Relaxed crystal structures

Ca2Ta2O7 (Fd-3m), relaxed in r2SCAN:
{"group": "Fd-3m", "origin": 2, "cell": {"a": 10.432}, "sites": [["Ca", "16c", 0, 0, 0], ["Ta", "16d", 0.5, 0.5, 0.5], ["O", "8a", 0.125, 0.125, 0.125], ["O", "48f", 0.4326, 0.125, 0.125]]}

Sm2Ti2O7 (Fd-3m), relaxed in r2SCAN:
{"group": "Fd-3m", "origin": 2, "cell": {"a": 10.231}, "sites": [["Sm", "16c", 0, 0, 0], ["Ti", "16d", 0.5, 0.5, 0.5], ["O", "8a", 0.125, 0.125, 0.125], ["O", "48f", 0.4235, 0.125, 0.125]]}

In2Ge2O7 (Fd-3m), relaxed in r2SCAN:
{"group": "Fd-3m", "origin": 2, "cell": {"a": 9.738}, "sites": [["In", "16c", 0, 0, 0], ["Ge", "16d", 0.5, 0.5, 0.5], ["O", "8a", 0.125, 0.125, 0.125], ["O", "48f", 0.4214, 0.125, 0.125]]}

Cd2Nb2O7 (Fd-3m), relaxed in r2SCAN:
{"group": "Fd-3m", "origin": 2, "cell": {"a": 10.389}, "sites": [["Cd", "16c", 0, 0, 0], ["Nb", "16d", 0.5, 0.5, 0.5], ["O", "8a", 0.125, 0.125, 0.125], ["O", "48f", 0.4317, 0.125, 0.125]]}

Cd2Sb2O7 (Fd-3m), relaxed in r2SCAN:
{"group": "Fd-3m", "origin": 2, "cell": {"a": 10.299}, "sites": [["Cd", "16c", 0, 0, 0], ["Sb", "16d", 0.5, 0.5, 0.5], ["O", "8a", 0.125, 0.125, 0.125], ["O", "48f", 0.4271, 0.125, 0.125]]}

Ca2Sb2O7 (Fd-3m), relaxed in r2SCAN:
{"group": "Fd-3m", "origin": 2, "cell": {"a": 10.344}, "sites": [["Ca", "16c", 0, 0, 0], ["Sb", "16d", 0.5, 0.5, 0.5], ["O", "8a", 0.125, 0.125, 0.125], ["O", "48f", 0.4271, 0.125, 0.125]]}
